Relaxed structures: Pmmn RuB2(110) on I4/mcm Mo2B(001)

4 cells of RuB2(110) on 3 of Mo2B(001), with [1-10] along [010]; the film is strained by +2.8% and +1.4% in the plane and −1.2% along its normal. The learned potential PET-MAD placed the film on the substrate, for up to three pairs of terminations. DFT then relaxed up to 6 Å on each side of the interface, with the rest of the substrate held and the rest of the film rigid, and the same atoms of each slab alone.

The interface (110 B, 60 Mo and 40 Ru atoms), relaxed in r2SCAN+rVV10:
210
Lattice="5.5335 0 0 0 16.6005 0 0 0 35.84" pbc="T T F"
B 0 -0.001 6.799
B 2.768 2.764 6.797
B 0 5.533 6.799
B 2.768 8.298 6.797
B 0 11.066 6.799
B 2.768 13.831 6.797
Mo 1.824 0.943 7.477
Mo 4.588 1.823 7.478
Mo 0.943 3.709 7.478
Mo 3.711 4.589 7.476
Mo 1.824 6.477 7.477
Mo 4.588 7.356 7.478
Mo 0.943 9.243 7.478
Mo 3.711 10.122 7.476
Mo 1.824 12.01 7.477
Mo 4.588 12.89 7.478
Mo 0.943 14.776 7.478
Mo 3.711 15.656 7.476
B 0 -0.001 8.643
B 2.768 2.766 8.645
B 0 5.533 8.643
B 2.768 8.3 8.645
B 0 11.066 8.643
B 2.768 13.833 8.645
Mo 3.714 0.945 9.817
Mo 0.946 1.821 9.817
Mo 4.587 3.715 9.817
Mo 1.819 4.586 9.817
Mo 3.714 6.479 9.817
Mo 0.946 7.354 9.817
Mo 4.587 9.248 9.817
Mo 1.819 10.119 9.817
Mo 3.714 12.012 9.817
Mo 0.946 12.888 9.817
Mo 4.587 14.782 9.817
Mo 1.819 15.653 9.817
B 0.001 0 11.014
B 2.767 2.766 11.01
B 0.001 5.534 11.014
B 2.767 8.299 11.01
B 0.001 11.067 11.014
B 2.767 13.833 11.01
Mo 1.855 0.946 12.167
Mo 4.588 1.847 12.172
Mo 0.943 3.696 12.194
Mo 3.684 4.596 12.207
Mo 1.801 6.474 12.223
Mo 4.566 7.359 12.223
Mo 0.919 9.234 12.208
Mo 3.71 10.135 12.194
Mo 1.823 11.986 12.173
Mo 4.62 12.888 12.167
Mo 0.954 14.768 12.172
Mo 3.72 15.662 12.172
B 2.798 13.857 13.281
B 0.031 16.576 13.274
B 5.496 5.551 13.408
B 2.729 8.28 13.415
B 2.765 2.748 13.471
B 0 11.082 13.468
Mo 3.747 0.855 14.515
Mo 0.927 1.746 14.532
Mo 4.636 3.679 14.534
Mo 1.871 10.152 14.537
Mo 3.696 12.081 14.531
Mo 0.982 12.973 14.515
Mo 1.811 4.618 14.562
Mo 4.58 9.212 14.561
Mo 4.623 14.785 14.585
Mo 1.854 15.645 14.586
Mo 3.655 6.481 14.651
Mo 0.888 7.346 14.653
B 2.78 2.716 15.536
B 0.016 11.111 15.539
B 5.474 5.513 15.763
B 2.709 8.315 15.759
B 2.874 13.877 15.826
B 0.106 16.552 15.829
Mo 4.544 1.728 16.779
Mo 1.012 3.583 16.827
Mo 3.656 4.491 16.831
Mo 0.892 9.334 16.834
Mo 3.781 10.242 16.826
Mo 1.78 12.102 16.78
Mo 1.871 1.04 16.971
Mo 4.64 12.786 16.968
Mo 1.147 14.821 17.044
Mo 3.914 15.604 17.046
Mo 1.541 6.444 17.159
Mo 4.308 7.38 17.159
B 2.556 3.287 18.577
B 5.318 10.526 18.581
B 5.4 2.238 18.712
B 2.628 11.576 18.711
B 5.147 14.543 18.668
B 2.38 15.877 18.669
B 5.383 6.299 18.768
B 2.616 7.518 18.77
Ru 0.405 0.037 19.149
Ru 3.172 13.778 19.146
Ru 3.438 1.301 19.249
Ru 0.668 12.515 19.249
Ru 0.567 4.266 19.282
Ru 3.405 5.487 19.251
Ru 0.636 8.329 19.252
Ru 3.332 9.55 19.28
B 1.415 2.192 19.524
B 4.123 3.346 19.532
B 1.353 10.469 19.533
B 4.179 11.624 19.524
B 1.42 6.351 19.626
B 4.187 7.465 19.627
B 1.22 14.672 19.569
B 3.986 15.744 19.569
B 3.753 2.205 21.119
B 0.992 3.33 21.128
B 3.758 10.485 21.128
B 0.984 11.61 21.119
B 3.705 14.624 21.093
B 0.938 15.791 21.092
B 3.797 6.345 21.169
B 1.03 7.469 21.169
Ru 4.492 0.032 21.586
Ru 1.754 1.34 21.574
Ru 4.517 4.189 21.613
Ru 1.803 5.475 21.615
Ru 4.568 8.339 21.618
Ru 1.75 9.626 21.609
Ru 4.517 12.474 21.578
Ru 1.727 13.782 21.582
B 5.316 2.197 22.041
B 2.553 3.321 22.041
B 5.319 10.493 22.042
B 2.548 11.617 22.041
B 5.278 14.64 22.03
B 2.511 15.775 22.029
B 5.35 6.333 22.061
B 2.583 7.481 22.06
B 2.197 2.187 23.534
B 4.967 3.331 23.537
B 2.197 6.337 23.534
B 4.967 7.481 23.537
B 2.197 10.487 23.534
B 4.967 11.631 23.537
B 2.197 14.637 23.534
B 4.967 15.781 23.537
Ru 2.981 0.033 23.997
Ru 0.222 1.323 23.99
Ru 2.981 4.183 23.997
Ru 0.222 5.474 23.99
Ru 2.981 8.333 23.997
Ru 0.222 9.624 23.99
Ru 2.981 12.483 23.997
Ru 0.222 13.774 23.99
B 3.768 2.178 24.452
B 1.005 3.32 24.453
B 3.768 6.328 24.452
B 1.005 7.47 24.453
B 3.768 10.478 24.452
B 1.005 11.62 24.453
B 3.768 14.628 24.452
B 1.005 15.771 24.453
B 0.659 2.183 25.934
B 3.425 3.319 25.934
B 0.659 6.333 25.934
B 3.425 7.469 25.934
B 0.659 10.483 25.934
B 3.425 11.619 25.934
B 0.659 14.633 25.934
B 3.425 15.769 25.934
Ru 1.451 0.026 26.361
Ru 4.215 1.324 26.358
Ru 1.451 4.176 26.361
Ru 4.215 5.474 26.358
Ru 1.451 8.326 26.361
Ru 4.215 9.624 26.358
Ru 1.451 12.476 26.361
Ru 4.215 13.774 26.358
B 2.227 2.173 26.851
B 4.995 3.328 26.851
B 2.227 6.323 26.851
B 4.995 7.478 26.851
B 2.227 10.473 26.851
B 4.995 11.628 26.851
B 2.227 14.624 26.851
B 4.995 15.778 26.851
B 4.627 2.145 28.516
B 1.86 3.354 28.512
B 4.627 6.295 28.516
B 1.86 7.505 28.512
B 4.627 10.446 28.516
B 1.86 11.655 28.512
B 4.627 14.596 28.516
B 1.86 15.805 28.512
Ru 5.412 0.029 28.734
Ru 2.636 1.322 28.732
Ru 5.412 4.179 28.734
Ru 2.636 5.472 28.732
Ru 5.412 8.329 28.734
Ru 2.636 9.622 28.732
Ru 5.412 12.479 28.734
Ru 2.636 13.772 28.732
B 0.728 2.144 29.082
B 3.497 3.356 29.079
B 0.728 6.294 29.082
B 3.497 7.506 29.079
B 0.728 10.444 29.082
B 3.497 11.656 29.079
B 0.728 14.594 29.082
B 3.497 15.806 29.079

The strained slab of Pmmn RuB2(110) alone (80 B and 40 Ru atoms), relaxed in r2SCAN+rVV10:
120
Lattice="5.5335 0 0 0 16.6005 0 0 0 24" pbc="T T F"
B 5.285 2.15 6.902
B 2.518 3.355 6.902
B 5.285 6.3 6.902
B 2.517 7.505 6.902
B 5.284 10.45 6.902
B 2.517 11.655 6.902
B 5.285 14.601 6.902
B 2.517 15.805 6.902
Ru 0.583 0.028 7.256
Ru 3.349 1.327 7.256
Ru 0.583 4.178 7.256
Ru 3.349 5.478 7.256
Ru 0.583 8.328 7.256
Ru 3.349 9.628 7.256
Ru 0.582 12.478 7.256
Ru 3.349 13.778 7.256
B 1.369 2.152 7.474
B 4.136 3.353 7.473
B 1.369 6.302 7.473
B 4.136 7.503 7.473
B 1.369 10.453 7.473
B 4.135 11.653 7.473
B 1.369 14.603 7.474
B 4.136 15.803 7.472
B 3.753 2.173 9.132
B 0.986 3.332 9.132
B 3.753 6.323 9.132
B 0.986 7.482 9.132
B 3.753 10.473 9.132
B 0.986 11.632 9.131
B 3.753 14.623 9.132
B 0.986 15.782 9.132
Ru 4.52 0.029 9.617
Ru 1.755 1.325 9.612
Ru 4.52 4.179 9.617
Ru 1.755 5.475 9.612
Ru 4.52 8.33 9.617
Ru 1.755 9.626 9.612
Ru 4.52 12.48 9.617
Ru 1.755 13.776 9.612
B 5.318 2.188 10.047
B 2.551 3.317 10.046
B 5.318 6.338 10.047
B 2.551 7.467 10.046
B 5.318 10.488 10.047
B 2.551 11.617 10.046
B 5.318 14.638 10.047
B 2.551 15.767 10.046
B 2.201 2.182 11.537
B 4.971 3.326 11.541
B 2.201 6.332 11.537
B 4.971 7.476 11.541
B 2.201 10.482 11.537
B 4.971 11.626 11.541
B 2.201 14.632 11.537
B 4.971 15.776 11.541
Ru 2.985 0.028 12.001
Ru 0.226 1.318 11.994
Ru 2.985 4.178 12.001
Ru 0.226 5.468 11.994
Ru 2.985 8.328 12.001
Ru 0.226 9.619 11.994
Ru 2.985 12.478 12.001
Ru 0.226 13.769 11.994
B 3.772 2.173 12.456
B 1.009 3.315 12.457
B 3.772 6.323 12.456
B 1.009 7.465 12.457
B 3.772 10.473 12.456
B 1.009 11.615 12.457
B 3.772 14.623 12.456
B 1.009 15.765 12.457
B 0.663 2.177 13.938
B 3.429 3.314 13.938
B 0.663 6.328 13.938
B 3.429 7.464 13.938
B 0.663 10.478 13.938
B 3.429 11.614 13.938
B 0.663 14.628 13.938
B 3.429 15.764 13.938
Ru 1.455 0.021 14.365
Ru 4.219 1.319 14.362
Ru 1.455 4.171 14.365
Ru 4.219 5.469 14.362
Ru 1.455 8.321 14.365
Ru 4.219 9.619 14.362
Ru 1.455 12.471 14.365
Ru 4.219 13.769 14.362
B 2.231 2.168 14.855
B 4.999 3.323 14.854
B 2.231 6.318 14.855
B 4.999 7.473 14.854
B 2.231 10.468 14.855
B 4.999 11.623 14.854
B 2.231 14.618 14.855
B 4.999 15.773 14.854
B 4.631 2.14 16.52
B 1.864 3.349 16.516
B 4.631 6.29 16.52
B 1.864 7.499 16.516
B 4.631 10.441 16.52
B 1.864 11.65 16.516
B 4.631 14.591 16.52
B 1.864 15.8 16.516
Ru 5.416 0.024 16.738
Ru 2.64 1.317 16.736
Ru 5.416 4.174 16.738
Ru 2.64 5.467 16.736
Ru 5.416 8.324 16.738
Ru 2.64 9.617 16.736
Ru 5.416 12.474 16.738
Ru 2.64 13.767 16.736
B 0.732 2.138 17.086
B 3.501 3.351 17.083
B 0.732 6.289 17.086
B 3.501 7.501 17.083
B 0.732 10.439 17.086
B 3.501 11.651 17.083
B 0.732 14.589 17.086
B 3.501 15.801 17.083

The interface (110 B, 60 Mo and 40 Ru atoms), relaxed in r2SCAN+rVV10:
210
Lattice="5.5335 0 0 0 16.6005 0 0 0 35.84" pbc="T T F"
B 2.766 2.764 6.704
B 2.766 8.297 6.704
B 2.766 13.83 6.704
Mo 1.793 0.944 7.417
Mo 4.587 1.792 7.418
Mo 0.943 3.737 7.416
Mo 3.739 4.586 7.416
Mo 1.793 6.477 7.417
Mo 4.587 7.325 7.418
Mo 0.943 9.271 7.416
Mo 3.739 10.119 7.416
Mo 1.793 12.011 7.417
Mo 4.587 12.859 7.418
Mo 0.943 14.804 7.416
Mo 3.739 15.653 7.416
B 2.767 2.766 8.487
B 2.767 8.3 8.487
B 2.767 13.833 8.487
B 5.533 0 8.606
B 5.533 5.533 8.606
B 5.533 11.067 8.606
Mo 3.699 0.959 9.73
Mo 0.96 1.835 9.73
Mo 4.573 3.701 9.729
Mo 1.832 4.572 9.729
Mo 3.699 6.492 9.73
Mo 0.96 7.369 9.73
Mo 4.573 9.234 9.729
Mo 1.832 10.106 9.729
Mo 3.699 12.026 9.73
Mo 0.96 12.902 9.73
Mo 4.573 14.767 9.729
Mo 1.832 15.639 9.729
B 0.001 0 10.876
B 0.001 5.533 10.876
B 0.001 11.067 10.876
B 2.767 2.766 10.991
B 2.767 8.3 10.991
B 2.767 13.833 10.991
Mo 1.827 0.94 12.119
Mo 4.594 1.827 12.119
Mo 0.94 3.706 12.119
Mo 3.706 4.594 12.119
Mo 1.827 6.473 12.119
Mo 4.594 7.361 12.119
Mo 0.94 9.24 12.119
Mo 3.706 10.127 12.119
Mo 1.827 12.007 12.119
Mo 4.594 12.894 12.119
Mo 0.94 14.773 12.119
Mo 3.706 15.661 12.119
B 2.748 2.741 13.248
B 2.763 8.291 13.177
B 2.779 13.872 13.222
B 5.51 5.55 13.403
B 0.035 11.041 13.395
B 0.001 16.598 13.358
Mo 3.696 12.007 14.405
Mo 0.988 12.934 14.444
Mo 3.664 0.932 14.534
Mo 0.907 1.837 14.51
Mo 4.539 3.671 14.46
Mo 1.823 4.59 14.457
Mo 3.668 6.49 14.481
Mo 0.975 7.386 14.517
Mo 4.582 9.172 14.466
Mo 1.89 10.052 14.491
Mo 4.58 14.782 14.557
Mo 1.826 15.636 14.582
B 0.07 11.009 15.362
B 5.51 5.551 15.487
B 2.649 2.794 15.726
B 5.504 16.548 15.73
B 2.809 8.324 15.797
B 2.839 13.807 15.824
Mo 4.777 12.79 16.646
Mo 4.496 1.877 16.844
Mo 0.711 3.864 16.833
Mo 3.551 4.694 16.771
Mo 3.949 10.22 16.76
Mo 1.822 11.856 16.753
Mo 1.672 0.964 16.913
Mo 1.739 6.601 16.934
Mo 4.585 7.163 16.921
Mo 0.977 9.34 16.993
Mo 1.071 14.743 17.013
Mo 3.82 15.676 17.099
B 2.596 2.853 17.5
B 2.946 8.484 17.588
B 2.958 13.514 17.611
B 4.759 9.125 18.618
B 4.88 0.83 18.75
B 2.188 3.986 18.732
B 4.954 5.051 18.654
B 4.745 13.521 18.719
B 2.093 12.343 18.846
B 2.09 16.328 18.758
B 2.003 7.968 18.879
Ru 0.105 11.409 19.14
Ru 2.957 1.798 19.34
Ru 3.064 5.944 19.316
Ru 2.798 10.057 19.276
Ru 0.17 2.999 19.364
Ru 0.117 7.175 19.383
Ru 0.104 15.52 19.396
Ru 2.809 14.344 19.473
B 0.964 5.033 19.605
B 0.937 0.905 19.674
B 3.772 3.923 19.708
B 3.66 8.078 19.732
B 0.826 9.225 19.662
B 3.655 12.241 19.723
B 0.809 13.391 19.702
B 3.677 16.4 19.73
B 0.56 3.937 21.207
B 3.332 5.055 21.232
B 0.515 8.089 21.241
B 3.267 9.225 21.221
B 0.497 12.216 21.177
B 3.318 0.905 21.268
B 3.274 13.362 21.284
B 0.545 16.399 21.263
Ru 1.338 1.783 21.708
Ru 4.09 3.067 21.714
Ru 1.341 5.916 21.677
Ru 4.06 7.224 21.712
Ru 1.273 10.078 21.689
Ru 4.063 11.359 21.663
Ru 1.256 14.216 21.732
Ru 4.09 15.516 21.733
B 2.059 12.224 22.148
B 4.882 0.922 22.167
B 2.12 3.932 22.15
B 4.893 5.062 22.154
B 2.085 8.084 22.153
B 4.844 9.215 22.159
B 4.849 13.348 22.162
B 2.103 16.376 22.17
B 1.752 0.919 23.649
B 4.515 3.926 23.646
B 1.752 5.07 23.649
B 4.515 8.076 23.646
B 1.752 9.22 23.649
B 4.515 12.226 23.646
B 1.752 13.37 23.649
B 4.515 16.376 23.646
Ru 5.299 1.772 24.109
Ru 2.541 3.062 24.102
Ru 5.299 5.922 24.109
Ru 2.541 7.212 24.102
Ru 5.299 10.072 24.109
Ru 2.541 11.363 24.102
Ru 5.299 14.222 24.109
Ru 2.541 15.513 24.102
B 3.324 0.909 24.565
B 0.553 3.917 24.564
B 3.324 5.059 24.565
B 0.553 8.067 24.564
B 3.324 9.209 24.565
B 0.553 12.217 24.564
B 3.324 13.359 24.565
B 0.553 16.367 24.564
B 0.21 0.907 26.047
B 2.978 3.921 26.046
B 0.21 5.058 26.047
B 2.978 8.071 26.046
B 0.21 9.208 26.047
B 2.978 12.222 26.046
B 0.21 13.358 26.047
B 2.978 16.372 26.046
Ru 3.769 1.765 26.473
Ru 1 3.063 26.47
Ru 3.769 5.915 26.473
Ru 1 7.213 26.47
Ru 3.769 10.065 26.473
Ru 1 11.363 26.47
Ru 3.769 14.215 26.473
Ru 1 15.513 26.47
B 1.78 0.917 26.963
B 4.545 3.912 26.963
B 1.78 5.067 26.963
B 4.545 8.062 26.963
B 1.78 9.217 26.963
B 4.545 12.212 26.963
B 1.78 13.367 26.963
B 4.545 16.362 26.963
B 4.179 0.943 28.624
B 1.412 3.884 28.628
B 4.179 5.093 28.624
B 1.412 8.034 28.628
B 4.179 9.243 28.624
B 1.412 12.184 28.628
B 4.179 13.393 28.624
B 1.412 16.334 28.628
Ru 2.197 1.767 28.846
Ru 4.954 3.061 28.844
Ru 2.197 5.918 28.846
Ru 4.954 7.211 28.844
Ru 2.197 10.068 28.846
Ru 4.954 11.361 28.844
Ru 2.197 14.218 28.846
Ru 4.954 15.511 28.844
B 0.282 0.945 29.191
B 3.046 3.882 29.195
B 0.282 5.095 29.191
B 3.046 8.032 29.195
B 0.282 9.245 29.191
B 3.046 12.182 29.195
B 0.282 13.395 29.191
B 3.046 16.333 29.195

The interface (110 B, 60 Mo and 40 Ru atoms), relaxed in r2SCAN+rVV10:
210
Lattice="5.5335 0 0 0 16.6005 0 0 0 35.84" pbc="T T F"
Mo 3.805 0.825 7.022
Mo 0.818 1.728 7.019
Mo 4.71 3.8 7.025
Mo 1.728 4.716 7.022
Mo 3.805 6.358 7.022
Mo 0.818 7.261 7.019
Mo 4.71 9.334 7.025
Mo 1.728 10.249 7.022
Mo 3.805 11.892 7.022
Mo 0.818 12.795 7.019
Mo 4.71 14.867 7.025
Mo 1.728 15.783 7.022
B 2.761 2.766 7.703
B 2.761 8.299 7.703
B 2.761 13.833 7.703
B 5.532 -0.001 8.334
B 5.532 5.533 8.334
B 5.532 11.066 8.334
Mo 1.859 0.998 9.296
Mo 4.535 1.86 9.296
Mo 0.994 3.673 9.296
Mo 3.671 4.54 9.297
Mo 1.859 6.531 9.296
Mo 4.535 7.393 9.296
Mo 0.994 9.207 9.296
Mo 3.671 10.073 9.297
Mo 1.859 12.064 9.296
Mo 4.535 12.927 9.296
Mo 0.994 14.74 9.296
Mo 3.671 15.607 9.297
B 5.533 -0.001 10.358
B 5.533 5.533 10.358
B 5.533 11.066 10.358
B 2.768 2.767 10.582
B 2.768 8.3 10.582
B 2.768 13.834 10.582
Mo 3.706 0.94 11.677
Mo 0.94 1.827 11.677
Mo 4.594 3.706 11.677
Mo 1.827 4.594 11.677
Mo 3.706 6.473 11.677
Mo 0.94 7.361 11.677
Mo 4.594 9.24 11.677
Mo 1.827 10.127 11.677
Mo 3.706 12.007 11.677
Mo 0.94 12.894 11.677
Mo 4.594 14.773 11.677
Mo 1.827 15.661 11.677
B 2.761 2.75 12.798
B 2.77 8.317 12.771
B 2.769 13.835 12.815
B 5.524 5.557 12.903
B 0.004 11.066 12.912
B 0.004 16.576 12.863
Mo 1.828 0.901 14.027
Mo 4.596 1.797 14.023
Mo 0.928 3.719 14.002
Mo 3.682 4.566 14.003
Mo 1.838 6.514 14.025
Mo 4.578 7.412 14.029
Mo 0.984 9.245 14.083
Mo 3.72 10.112 14.084
Mo 1.862 12.009 14.075
Mo 4.617 12.9 14.076
Mo 0.964 14.773 14.084
Mo 3.738 15.641 14.082
B 5.513 5.55 15.131
B 2.743 2.748 15.179
B 0.056 11.013 15.299
B 2.83 13.891 15.334
B 5.517 16.581 15.316
B 2.748 8.318 15.37
Mo 0.849 1.901 16.271
Mo 4.529 3.683 16.307
Mo 1.752 4.619 16.313
Mo 3.618 6.39 16.267
Mo 3.651 0.973 16.4
Mo 0.873 7.323 16.397
Mo 3.715 11.988 16.372
Mo 0.944 12.912 16.368
Mo 4.622 9.244 16.481
Mo 1.854 15.665 16.476
Mo 1.87 10.085 16.589
Mo 4.645 14.821 16.598
B 2.628 2.824 17.069
B 5.388 5.473 17.071
B 2.806 8.077 17.348
B 0.024 11.12 17.257
B 2.789 13.788 17.253
B 0.042 0.22 17.361
B 3.311 10.897 18.403
B 0.542 14.005 18.399
B 3.156 15.102 18.45
B 0.574 1.412 18.537
B 3.454 2.5 18.457
B 0.688 5.799 18.454
B 3.34 6.889 18.531
B 0.393 9.799 18.45
Ru 1.386 3.4 18.919
Ru 4.151 4.9 18.915
Ru 1.25 11.829 18.978
Ru 4.006 13.071 18.979
Ru 4.138 0.53 19.112
Ru 1.37 7.769 19.11
Ru 4.065 8.928 19.143
Ru 1.299 15.972 19.145
B 2.159 1.457 19.431
B 4.925 2.619 19.363
B 2.158 5.681 19.36
B 4.925 6.843 19.43
B 2.046 9.865 19.369
B 4.811 15.032 19.366
B 4.799 10.951 19.456
B 2.029 13.948 19.455
B 4.53 1.495 20.947
B 1.773 2.647 20.913
B 4.539 5.652 20.912
B 1.763 6.804 20.945
B 1.722 10.944 20.927
B 4.488 13.955 20.926
B 4.487 9.819 20.988
B 1.719 15.08 20.988
Ru 2.523 0.64 21.425
Ru 5.306 3.502 21.369
Ru 2.54 4.797 21.365
Ru 5.288 7.658 21.427
Ru 2.49 8.971 21.428
Ru 5.266 11.815 21.401
Ru 2.499 13.084 21.399
Ru 5.255 15.928 21.432
B 0.553 1.507 21.854
B 3.325 2.642 21.852
B 0.558 5.657 21.852
B 3.319 6.791 21.853
B 0.528 9.817 21.871
B 3.281 10.949 21.873
B 0.513 13.95 21.873
B 3.293 15.082 21.87
B 2.961 1.504 23.349
B 2.961 5.654 23.349
B 2.961 9.804 23.349
B 2.961 13.954 23.349
B 0.198 2.648 23.352
B 0.198 6.798 23.352
B 0.198 10.948 23.352
B 0.198 15.099 23.352
Ru 0.986 0.641 23.806
Ru 3.745 3.5 23.813
Ru 0.986 4.791 23.806
Ru 3.745 7.65 23.813
Ru 0.986 8.941 23.806
Ru 3.745 11.8 23.813
Ru 0.986 13.091 23.806
Ru 3.745 15.951 23.813
B 4.532 1.495 24.268
B 1.769 2.638 24.269
B 4.532 5.646 24.268
B 1.769 6.788 24.269
B 4.532 9.796 24.268
B 1.769 10.938 24.269
B 4.532 13.946 24.268
B 1.769 15.088 24.269
B 1.423 1.5 25.749
B 4.189 2.636 25.75
B 1.423 5.65 25.749
B 4.189 6.786 25.75
B 1.423 9.8 25.749
B 4.189 10.936 25.75
B 1.423 13.95 25.749
B 4.189 15.086 25.75
Ru 4.979 0.641 26.173
Ru 2.215 3.494 26.177
Ru 4.979 4.792 26.173
Ru 2.215 7.644 26.177
Ru 4.979 8.942 26.173
Ru 2.215 11.794 26.177
Ru 4.979 13.092 26.173
Ru 2.215 15.944 26.177
B 2.991 1.491 26.667
B 0.225 2.646 26.666
B 2.991 5.641 26.667
B 0.225 6.796 26.666
B 2.991 9.791 26.667
B 0.225 10.946 26.666
B 2.991 13.941 26.667
B 0.225 15.096 26.666
B 5.391 1.463 28.331
B 2.624 2.672 28.327
B 5.391 5.613 28.331
B 2.624 6.822 28.327
B 5.391 9.763 28.331
B 2.624 10.972 28.327
B 5.391 13.913 28.331
B 2.624 15.122 28.327
Ru 3.4 0.639 28.547
Ru 0.643 3.496 28.549
Ru 3.4 4.79 28.547
Ru 0.643 7.646 28.549
Ru 3.4 8.94 28.547
Ru 0.643 11.796 28.549
Ru 3.4 13.09 28.547
Ru 0.643 15.946 28.549
B 1.492 1.461 28.898
B 4.261 2.673 28.895
B 1.492 5.611 28.898
B 4.261 6.823 28.895
B 1.492 9.761 28.898
B 4.261 10.973 28.895
B 1.492 13.911 28.898
B 4.261 15.124 28.895
